Relaxed structures from a DFT study of these cases:
- Al in place of one Nb atom 0.7 Å below the Si-terminated NbSi2(10-12) surface
- Al in place of one Nb atom 1.2 Å below the Si-terminated NbSi2(10-12) surface
- Al in place of one Nb atom 3.3 Å below the Si-terminated NbSi2(10-12) surface
- Al in place of one Nb atom 4.1 Å below the Si-terminated NbSi2(10-12) surface

They can include metastable forms, forms that only their symmetry keeps from distorting, and reference structures, such as a clean host or a free molecule. Many lattices were held, and may come from another functional. Learned potentials proposed many of the starting structures, and made any amorphous part.

A slab (1 Al, 23 Nb and 52 Si atoms), relaxed in rev-vdW-DF2 with the first 24 atoms held:
76
Lattice="9.6135 0 0 0 10.6258 0 0 0 23.9" pbc="T T F"
Si 1.15 6.619 5.537
Si 5.957 6.619 5.537
Si 3.553 10.208 5.5
Si 8.36 10.208 5.5
Si 2.403 2.51 5.987
Si 7.21 2.51 5.987
Si 3.657 5.579 6.362
Si 8.464 5.579 6.362
Nb 1.202 9.098 6.381
Nb 6.008 9.098 6.381
Nb 0 1.47 6.812
Nb 4.807 1.47 6.812
Nb 1.202 4.468 7.243
Nb 6.008 4.468 7.243
Si 3.657 7.987 7.262
Si 8.464 7.987 7.262
Si 2.403 0.43 7.637
Si 7.21 0.43 7.637
Si 3.553 3.358 8.124
Si 8.36 3.358 8.124
Si 1.15 6.947 8.087
Si 5.957 6.947 8.087
Si 0 9.874 8.573
Si 4.807 9.874 8.573
Si 1.258 2.302 8.913
Si 6.067 2.305 8.916
Nb 3.598 5.838 8.993
Nb 8.397 5.845 8.978
Nb 2.395 8.826 9.415
Nb 7.205 8.815 9.426
Nb 3.6 1.193 9.828
Nb 8.412 1.197 9.835
Si 1.248 4.712 9.822
Si 6.053 4.729 9.827
Si 0.002 7.81 10.248
Si 4.814 7.81 10.269
Si 8.365 3.699 10.649
Si 1.13 0.073 10.709
Si 5.954 0.079 10.705
Si 3.56 3.691 10.663
Si 2.355 6.633 11.145
Si 7.18 6.657 11.159
Nb 1.204 2.565 11.511
Nb 6.019 2.587 11.528
Si 3.638 9.682 11.567
Si 8.448 9.691 11.572
Nb 0.003 5.592 11.969
Nb 4.799 5.599 11.98
Si 3.664 1.467 12.415
Si 8.466 1.475 12.444
Nb 1.181 8.559 12.513
Nb 5.951 8.59 12.564
Si 2.409 4.478 12.785
Si 7.221 4.527 12.769
Si 5.952 0.518 13.214
Si 1.159 0.466 13.265
Si 3.467 7.471 13.271
Si 8.322 7.476 13.331
Si 9.579 3.395 13.622
Si 4.806 3.361 13.682
Si 6.186 6.423 14.145
Nb 3.572 9.98 14.13
Nb 8.402 9.98 14.135
Si 1.167 6.366 14.231
Nb 2.414 2.346 14.492
Nb 7.195 2.388 14.537
Nb 8.419 5.279 14.932
Al 3.49 5.186 15.047
Si 1.224 9.379 15.239
Si 4.713 7.882 15.348
Si 6.059 9.848 15.3
Si 0.075 1.232 15.358
Si 4.821 1.392 15.38
Si 9.126 7.75 15.637
Si 5.954 4.379 15.652
Si 0.669 3.668 15.888

A slab (1 Al, 23 Nb and 52 Si atoms), relaxed in rev-vdW-DF2 with the first 24 atoms held:
76
Lattice="9.6135 0 0 0 10.6258 0 0 0 23.9" pbc="T T F"
Si 1.15 6.619 5.537
Si 5.957 6.619 5.537
Si 3.553 10.208 5.5
Si 8.36 10.208 5.5
Si 2.403 2.51 5.987
Si 7.21 2.51 5.987
Si 3.657 5.579 6.362
Si 8.464 5.579 6.362
Nb 1.202 9.098 6.381
Nb 6.008 9.098 6.381
Nb 0 1.47 6.812
Nb 4.807 1.47 6.812
Nb 1.202 4.468 7.243
Nb 6.008 4.468 7.243
Si 3.657 7.987 7.262
Si 8.464 7.987 7.262
Si 2.403 0.43 7.637
Si 7.21 0.43 7.637
Si 3.553 3.358 8.124
Si 8.36 3.358 8.124
Si 1.15 6.947 8.087
Si 5.957 6.947 8.087
Si 0 9.874 8.573
Si 4.807 9.874 8.573
Si 1.255 2.303 8.932
Si 6.059 2.308 8.928
Nb 3.596 5.835 8.971
Nb 8.402 5.833 8.981
Nb 2.396 8.821 9.415
Nb 7.2 8.83 9.416
Nb 3.604 1.194 9.823
Nb 8.406 1.2 9.837
Si 1.242 4.722 9.825
Si 6.058 4.726 9.824
Si 4.804 7.793 10.233
Si 9.603 7.806 10.224
Si 1.14 0.096 10.703
Si 5.935 0.092 10.7
Si 3.551 3.681 10.697
Si 8.364 3.691 10.688
Si 2.391 6.633 11.145
Si 7.184 6.636 11.152
Nb 1.207 2.585 11.551
Nb 5.983 2.587 11.556
Si 3.661 9.68 11.574
Si 8.471 9.692 11.576
Nb 4.812 5.587 11.968
Nb 9.609 5.61 11.961
Si 3.604 1.46 12.432
Si 8.464 1.499 12.424
Nb 1.187 8.573 12.414
Nb 6 8.58 12.438
Si 2.385 4.641 12.75
Si 7.208 4.55 12.794
Si 5.985 0.433 13.246
Si 1.208 0.393 13.271
Si 3.537 7.455 13.313
Si 8.33 7.47 13.298
Si 4.873 3.347 13.79
Si 0.01 3.359 13.762
Si 1.198 6.483 14.224
Nb 3.587 9.97 14.17
Nb 8.396 9.96 14.167
Si 6.015 6.434 14.252
Nb 7.247 2.351 14.508
Al 2.456 2.411 14.628
Nb 3.605 5.275 14.943
Nb 8.453 5.295 14.94
Si 1.232 9.004 15.071
Si 6.032 9.078 15.109
Si 0.099 1.289 15.34
Si 5.279 0.913 15.49
Si 6.022 4.42 15.736
Si 4.138 7.69 15.699
Si 8.841 7.736 15.687
Si 1.207 4.639 15.818

A slab (1 Al, 23 Nb and 52 Si atoms), relaxed in rev-vdW-DF2 with the first 24 atoms held:
76
Lattice="9.6135 0 0 0 10.6258 0 0 0 23.9" pbc="T T F"
Si 1.15 6.619 5.537
Si 5.957 6.619 5.537
Si 3.553 10.208 5.5
Si 8.36 10.208 5.5
Si 2.403 2.51 5.987
Si 7.21 2.51 5.987
Si 3.657 5.579 6.362
Si 8.464 5.579 6.362
Nb 1.202 9.098 6.381
Nb 6.008 9.098 6.381
Nb 0 1.47 6.812
Nb 4.807 1.47 6.812
Nb 1.202 4.468 7.243
Nb 6.008 4.468 7.243
Si 3.657 7.987 7.262
Si 8.464 7.987 7.262
Si 2.403 0.43 7.637
Si 7.21 0.43 7.637
Si 3.553 3.358 8.124
Si 8.36 3.358 8.124
Si 1.15 6.947 8.087
Si 5.957 6.947 8.087
Si 0 9.874 8.573
Si 4.807 9.874 8.573
Si 1.249 2.299 8.937
Si 6.063 2.311 8.931
Nb 3.595 5.831 8.973
Nb 8.388 5.817 8.959
Nb 2.391 8.823 9.421
Nb 7.203 8.824 9.426
Nb 3.601 1.202 9.838
Si 1.236 4.708 9.829
Si 6.043 4.717 9.824
Nb 8.417 1.198 9.851
Si 4.785 7.806 10.22
Si 9.592 7.751 10.191
Si 1.146 0.112 10.706
Si 5.946 0.115 10.721
Si 3.546 3.694 10.692
Si 8.361 3.707 10.696
Si 2.376 6.631 11.119
Si 7.184 6.615 11.144
Si 3.71 9.733 11.543
Nb 1.198 2.575 11.569
Nb 6.005 2.602 11.55
Si 8.406 9.726 11.571
Nb 4.787 5.611 11.964
Nb 9.612 5.642 11.969
Si 3.66 1.498 12.448
Al 1.129 8.53 12.356
Nb 5.991 8.582 12.413
Si 8.449 1.49 12.455
Si 2.366 4.56 12.805
Si 7.185 4.567 12.807
Si 5.98 0.41 13.33
Si 8.222 7.423 13.33
Si 3.583 7.463 13.307
Si 1.165 0.403 13.405
Si 4.791 3.355 13.793
Si 9.595 3.361 13.795
Nb 3.551 9.937 14.12
Nb 8.362 9.94 14.162
Si 5.969 6.508 14.302
Si 1.154 6.448 14.361
Nb 2.386 2.376 14.513
Nb 7.191 2.356 14.518
Nb 3.584 5.335 14.92
Si 1.208 8.906 14.923
Nb 8.391 5.316 14.962
Si 6.012 9.021 15.084
Si 4.827 1.315 15.294
Si 0.018 1.398 15.331
Si 1.151 4.378 15.717
Si 5.957 4.423 15.683
Si 4.004 7.769 15.709
Si 8.713 7.774 15.682

A slab (1 Al, 23 Nb and 52 Si atoms), relaxed in rev-vdW-DF2 with the first 24 atoms held:
76
Lattice="9.6135 0 0 0 10.6258 0 0 0 23.9" pbc="T T F"
Si 1.15 6.619 5.537
Si 5.957 6.619 5.537
Si 3.553 10.208 5.5
Si 8.36 10.208 5.5
Si 2.403 2.51 5.987
Si 7.21 2.51 5.987
Si 3.657 5.579 6.362
Si 8.464 5.579 6.362
Nb 1.202 9.098 6.381
Nb 6.008 9.098 6.381
Nb 0 1.47 6.812
Nb 4.807 1.47 6.812
Nb 1.202 4.468 7.243
Nb 6.008 4.468 7.243
Si 3.657 7.987 7.262
Si 8.464 7.987 7.262
Si 2.403 0.43 7.637
Si 7.21 0.43 7.637
Si 3.553 3.358 8.124
Si 8.36 3.358 8.124
Si 1.15 6.947 8.087
Si 5.957 6.947 8.087
Si 0 9.874 8.573
Si 4.807 9.874 8.573
Si 1.229 2.271 8.935
Si 6.068 2.306 8.93
Nb 3.581 5.82 8.984
Nb 8.397 5.841 8.979
Nb 2.396 8.817 9.402
Nb 7.196 8.824 9.409
Nb 3.603 1.187 9.832
Si 1.231 4.742 9.837
Si 6.047 4.728 9.827
Nb 8.44 1.226 9.857
Si 4.792 7.806 10.211
Si 9.609 7.812 10.212
Si 1.178 0.1 10.68
Si 5.95 0.105 10.724
Si 3.588 3.701 10.679
Si 8.296 3.748 10.675
Si 2.373 6.643 11.148
Si 7.18 6.64 11.15
Si 8.454 9.705 11.543
Al 1.302 2.55 11.63
Nb 6.002 2.608 11.559
Si 3.651 9.698 11.554
Nb 4.793 5.623 11.98
Nb 9.61 5.64 11.978
Si 8.373 1.482 12.425
Nb 1.178 8.608 12.399
Nb 5.984 8.581 12.398
Si 3.754 1.438 12.468
Si 2.377 4.62 12.842
Si 7.191 4.6 12.813
Si 3.528 7.486 13.276
Si 8.333 7.484 13.275
Si 5.995 0.405 13.363
Si 1.226 0.332 13.46
Si 4.797 3.409 13.778
Si 9.606 3.472 13.787
Nb 8.393 9.961 14.106
Nb 3.595 9.944 14.155
Si 1.182 6.522 14.309
Si 5.983 6.51 14.306
Nb 2.38 2.399 14.423
Nb 7.215 2.409 14.486
Nb 3.601 5.349 14.978
Nb 8.401 5.367 14.968
Si 6.033 8.957 15.028
Si 1.225 8.942 15.062
Si 0.01 1.439 15.239
Si 4.813 1.425 15.291
Si 5.984 4.423 15.705
Si 1.175 4.456 15.714
Si 3.877 7.778 15.68
Si 8.688 7.804 15.677
